Relaxed structures from a DFT study of SiH(CH3)2 adsorbed on Ni(111)

They can include metastable forms and reference structures, such as a clean host or a free molecule. Learned potentials proposed many of the starting structures, and made any amorphous part.

A slab (C2H7Ni64Si, net moment 38.6 μB), relaxed in rev-vdW-DF2 with the first 32 atoms held:
74
Lattice="9.8909 0 0 -4.9455 8.5658 0 0 0 22.5" pbc="T T F"
Ni 0 0 6
Ni 2.473 0 6
Ni 4.946 0 6
Ni 7.418 0 6
Ni -1.236 2.141 6
Ni 1.236 2.141 6
Ni 3.709 2.141 6
Ni 6.182 2.141 6
Ni -2.473 4.283 6
Ni 0 4.283 6
Ni 2.473 4.283 6
Ni 4.946 4.283 6
Ni -3.709 6.424 6
Ni -1.236 6.424 6
Ni 1.236 6.424 6
Ni 3.709 6.424 6
Ni 0 1.428 8.019
Ni 2.473 1.428 8.019
Ni 4.946 1.428 8.019
Ni 7.418 1.428 8.019
Ni -1.236 3.569 8.019
Ni 1.236 3.569 8.019
Ni 3.709 3.569 8.019
Ni 6.182 3.569 8.019
Ni -2.473 5.71 8.019
Ni 0 5.71 8.019
Ni 2.473 5.71 8.019
Ni 4.946 5.71 8.019
Ni -3.709 7.852 8.019
Ni -1.236 7.852 8.019
Ni 1.236 7.852 8.019
Ni 3.709 7.852 8.019
Ni 1.236 0.709 10.042
Ni 3.712 0.712 10.029
Ni 6.193 0.709 10.028
Ni 8.668 0.707 10.043
Ni 7.426 2.849 10.029
Ni 0.008 2.85 10.032
Ni 2.476 2.851 10.038
Ni 4.95 2.854 10.029
Ni -1.231 4.994 10.03
Ni 1.245 4.994 10.03
Ni 3.716 4.997 10.027
Ni 6.183 4.998 10.027
Ni -2.473 7.136 10.033
Ni 0.007 7.135 10.031
Ni 2.482 7.134 10.028
Ni 4.947 7.149 10.048
Ni 2.506 0.002 12.023
Ni 3.722 2.141 12.031
Ni 6.187 2.14 12.026
Ni -1.243 2.166 12.023
Ni 1.252 2.156 12.038
Ni -2.468 4.283 12.024
Ni 0.007 4.288 12.03
Ni 2.482 4.284 12.032
Ni 4.946 4.274 12.025
Ni -3.694 6.406 12.029
Ni -1.228 6.42 12.028
Ni 1.237 6.416 12.029
Ni 0.007 8.563 12.025
Ni 2.461 8.558 12.023
Ni 0.028 0.033 12.137
Ni 3.704 6.402 12.068
H 0.236 0.385 13.629
Si 4.301 7.442 13.972
H 7.145 0.153 14.592
H -3.441 6.248 14.597
C 5.535 6.577 15.115
C 2.938 8.089 15.112
H 5.055 5.687 15.553
H 2.405 7.233 15.554
H 8.335 0.114 15.927
H -4.069 7.258 15.933

A slab (C2H7Ni64Si, net moment 38.6 μB), relaxed in rev-vdW-DF2 with the first 32 atoms held:
74
Lattice="9.8909 0 0 -4.9455 8.5658 0 0 0 22.5" pbc="T T F"
Ni 0 0 6
Ni 2.473 0 6
Ni 4.946 0 6
Ni 7.418 0 6
Ni -1.236 2.141 6
Ni 1.236 2.141 6
Ni 3.709 2.141 6
Ni 6.182 2.141 6
Ni -2.473 4.283 6
Ni 0 4.283 6
Ni 2.473 4.283 6
Ni 4.946 4.283 6
Ni -3.709 6.424 6
Ni -1.236 6.424 6
Ni 1.236 6.424 6
Ni 3.709 6.424 6
Ni 0 1.428 8.019
Ni 2.473 1.428 8.019
Ni 4.946 1.428 8.019
Ni 7.418 1.428 8.019
Ni -1.236 3.569 8.019
Ni 1.236 3.569 8.019
Ni 3.709 3.569 8.019
Ni 6.182 3.569 8.019
Ni -2.473 5.71 8.019
Ni 0 5.71 8.019
Ni 2.473 5.71 8.019
Ni 4.946 5.71 8.019
Ni -3.709 7.852 8.019
Ni -1.236 7.852 8.019
Ni 1.236 7.852 8.019
Ni 3.709 7.852 8.019
Ni 1.244 0.709 10.032
Ni 3.712 0.709 10.038
Ni 6.186 0.712 10.029
Ni 8.662 0.708 10.029
Ni 0.005 2.853 10.03
Ni 2.481 2.852 10.03
Ni 4.952 2.855 10.027
Ni 7.419 2.857 10.027
Ni -1.237 4.994 10.033
Ni 1.243 4.993 10.031
Ni 3.717 4.993 10.028
Ni 6.183 5.007 10.048
Ni -2.474 7.132 10.043
Ni 0.002 7.136 10.029
Ni 2.484 7.133 10.028
Ni 4.959 7.131 10.044
Ni -0.007 0.024 12.023
Ni 2.488 0.014 12.038
Ni -1.232 2.141 12.024
Ni 1.242 2.145 12.03
Ni 3.717 2.141 12.031
Ni 6.182 2.131 12.024
Ni -2.459 4.264 12.029
Ni 0.007 4.278 12.028
Ni 2.472 4.274 12.028
Ni -1.204 6.425 12.024
Ni 1.242 6.421 12.025
Ni 3.696 6.416 12.023
Ni 0.012 8.565 12.031
Ni 2.477 8.564 12.026
Ni 4.938 4.259 12.065
Ni -3.683 6.454 12.142
H -3.485 6.793 13.642
Si 5.52 5.293 13.974
H -2.231 4.09 14.607
H 3.42 6.576 14.59
C 6.739 4.411 15.118
C 4.15 5.935 15.108
H 6.252 3.514 15.534
H 3.606 5.076 15.531
H 4.595 6.511 15.937
H -2.877 5.078 15.952

A slab (C2H7Ni64Si, net moment 38.9 μB), relaxed in rev-vdW-DF2 with the first 32 atoms held:
74
Lattice="9.8909 0 0 -4.9455 8.5658 0 0 0 22.5" pbc="T T F"
Ni 0 0 6
Ni 2.473 0 6
Ni 4.946 0 6
Ni 7.418 0 6
Ni -1.236 2.141 6
Ni 1.236 2.141 6
Ni 3.709 2.141 6
Ni 6.182 2.141 6
Ni -2.473 4.283 6
Ni 0 4.283 6
Ni 2.473 4.283 6
Ni 4.946 4.283 6
Ni -3.709 6.424 6
Ni -1.236 6.424 6
Ni 1.236 6.424 6
Ni 3.709 6.424 6
Ni 0 1.428 8.019
Ni 2.473 1.428 8.019
Ni 4.946 1.428 8.019
Ni 7.418 1.428 8.019
Ni -1.236 3.569 8.019
Ni 1.236 3.569 8.019
Ni 3.709 3.569 8.019
Ni 6.182 3.569 8.019
Ni -2.473 5.71 8.019
Ni 0 5.71 8.019
Ni 2.473 5.71 8.019
Ni 4.946 5.71 8.019
Ni -3.709 7.852 8.019
Ni -1.236 7.852 8.019
Ni 1.236 7.852 8.019
Ni 3.709 7.852 8.019
Ni 1.234 0.709 10.03
Ni 3.715 0.712 10.029
Ni 6.191 0.709 10.041
Ni 8.649 0.707 10.044
Ni 0.003 2.849 10.03
Ni 2.477 2.855 10.03
Ni 4.952 2.851 10.037
Ni 7.421 2.85 10.032
Ni -1.231 4.994 10.03
Ni 1.246 4.999 10.029
Ni 3.713 4.996 10.027
Ni 6.184 4.993 10.03
Ni -2.47 7.136 10.031
Ni 0.011 7.136 10.033
Ni 2.481 7.149 10.048
Ni 4.946 7.133 10.028
Ni 4.923 0.003 12.021
Ni 1.242 2.139 12.027
Ni 3.706 2.141 12.032
Ni -1.22 2.163 12.024
Ni 6.176 2.156 12.037
Ni -2.467 4.287 12.03
Ni 0.007 4.282 12.023
Ni 2.483 4.272 12.026
Ni 4.949 4.283 12.031
Ni -3.698 6.415 12.028
Ni -1.233 6.42 12.027
Ni 1.235 6.407 12.033
Ni -4.923 8.556 12.022
Ni -2.47 8.563 12.026
Ni 7.403 0.032 12.137
Ni 3.725 6.4 12.067
H 7.217 0.384 13.636
Si 3.075 7.407 13.974
H 0.256 0.048 14.633
H 0.883 6.265 14.561
C 1.796 6.576 15.093
C 4.448 7.99 15.137
H 2.247 5.678 15.546
H 4.961 7.109 15.555
H 1.509 7.27 15.901
H 8.956 0.002 15.968

A slab (C2H7Ni64Si, net moment 38.9 μB), relaxed in rev-vdW-DF2 with the first 32 atoms held:
74
Lattice="9.8909 0 0 -4.9455 8.5658 0 0 0 22.5" pbc="T T F"
Ni 0 0 6
Ni 2.473 0 6
Ni 4.946 0 6
Ni 7.418 0 6
Ni -1.236 2.141 6
Ni 1.236 2.141 6
Ni 3.709 2.141 6
Ni 6.182 2.141 6
Ni -2.473 4.283 6
Ni 0 4.283 6
Ni 2.473 4.283 6
Ni 4.946 4.283 6
Ni -3.709 6.424 6
Ni -1.236 6.424 6
Ni 1.236 6.424 6
Ni 3.709 6.424 6
Ni 0 1.428 8.019
Ni 2.473 1.428 8.019
Ni 4.946 1.428 8.019
Ni 7.418 1.428 8.019
Ni -1.236 3.569 8.019
Ni 1.236 3.569 8.019
Ni 3.709 3.569 8.019
Ni 6.182 3.569 8.019
Ni -2.473 5.71 8.019
Ni 0 5.71 8.019
Ni 2.473 5.71 8.019
Ni 4.946 5.71 8.019
Ni -3.709 7.852 8.019
Ni -1.236 7.852 8.019
Ni 1.236 7.852 8.019
Ni 3.709 7.852 8.019
Ni 1.232 0.7 10.048
Ni 3.711 0.709 10.027
Ni 6.189 0.71 10.037
Ni 8.664 0.707 10.041
Ni 0.007 2.846 10.033
Ni 2.476 2.845 10.028
Ni 4.949 2.851 10.029
Ni 7.423 2.85 10.029
Ni -1.232 4.995 10.032
Ni 1.242 4.993 10.03
Ni 3.716 4.997 10.03
Ni 6.185 5.001 10.03
Ni -2.468 7.138 10.028
Ni 0.004 7.137 10.03
Ni 2.478 7.138 10.032
Ni 4.949 7.145 10.044
Ni 3.723 2.136 12.025
Ni 6.181 2.143 12.032
Ni 1.251 2.151 12.03
Ni 8.641 2.159 12.022
Ni -2.468 4.28 12.026
Ni 0.006 4.281 12.028
Ni 2.477 4.276 12.024
Ni 4.95 4.278 12.026
Ni -3.689 6.409 12.025
Ni -1.222 6.417 12.029
Ni 1.236 6.416 12.029
Ni 3.698 6.398 12.023
Ni 0.002 8.562 12.031
Ni 2.458 8.563 12.037
Ni -2.443 8.56 12.067
Ni 4.911 8.564 12.137
H 4.512 8.559 13.636
Si -3.64 8.549 13.975
H 1.276 2.44 14.603
H 6.189 6.089 14.593
C 1.446 1.482 15.119
C -3.518 7.043 15.112
H -2.506 7.003 15.546
H 2.458 1.507 15.555
H 0.714 1.391 15.939
H 5.644 7.141 15.933

A slab (C2H7Ni64Si, net moment 38.6 μB), relaxed in rev-vdW-DF2 with the first 32 atoms held:
74
Lattice="9.8909 0 0 -4.9455 8.5658 0 0 0 22.5" pbc="T T F"
Ni 0 0 6
Ni 2.473 0 6
Ni 4.946 0 6
Ni 7.418 0 6
Ni -1.236 2.141 6
Ni 1.236 2.141 6
Ni 3.709 2.141 6
Ni 6.182 2.141 6
Ni -2.473 4.283 6
Ni 0 4.283 6
Ni 2.473 4.283 6
Ni 4.946 4.283 6
Ni -3.709 6.424 6
Ni -1.236 6.424 6
Ni 1.236 6.424 6
Ni 3.709 6.424 6
Ni 0 1.428 8.019
Ni 2.473 1.428 8.019
Ni 4.946 1.428 8.019
Ni 7.418 1.428 8.019
Ni -1.236 3.569 8.019
Ni 1.236 3.569 8.019
Ni 3.709 3.569 8.019
Ni 6.182 3.569 8.019
Ni -2.473 5.71 8.019
Ni 0 5.71 8.019
Ni 2.473 5.71 8.019
Ni 4.946 5.71 8.019
Ni -3.709 7.852 8.019
Ni -1.236 7.852 8.019
Ni 1.236 7.852 8.019
Ni 3.709 7.852 8.019
Ni 1.241 0.716 10.042
Ni 3.711 0.715 10.033
Ni 6.187 0.711 10.03
Ni 8.663 0.709 10.032
Ni 0.013 2.846 10.043
Ni 2.464 2.848 10.048
Ni 4.945 2.853 10.027
Ni 7.427 2.852 10.029
Ni -1.226 4.989 10.028
Ni 1.245 4.99 10.029
Ni 3.713 4.991 10.027
Ni 6.185 4.993 10.029
Ni -2.469 7.136 10.029
Ni 0.006 7.133 10.031
Ni 2.48 7.132 10.03
Ni 4.951 7.137 10.038
Ni 3.733 2.137 12.031
Ni 6.185 2.137 12.023
Ni 8.631 2.134 12.024
Ni -2.468 4.279 12.027
Ni 0.001 4.296 12.021
Ni 4.955 4.287 12.025
Ni -3.702 6.413 12.031
Ni -1.23 6.418 12.026
Ni 1.244 6.427 12.028
Ni 3.713 6.416 12.032
Ni -2.457 8.535 12.022
Ni 4.941 8.544 12.038
Ni 0.009 8.56 12.027
Ni 2.472 8.557 12.03
Ni 1.221 2.101 12.137
Ni 2.491 4.297 12.068
H 1.014 1.749 13.63
Si 1.927 3.238 13.972
H 4.02 1.931 14.57
H -0.197 4.457 14.619
C 3.288 2.562 15.098
C 0.719 4.12 15.128
H 3.832 3.407 15.55
H 1.215 5.005 15.557
H 2.833 1.965 15.907
H 0.435 3.444 15.952
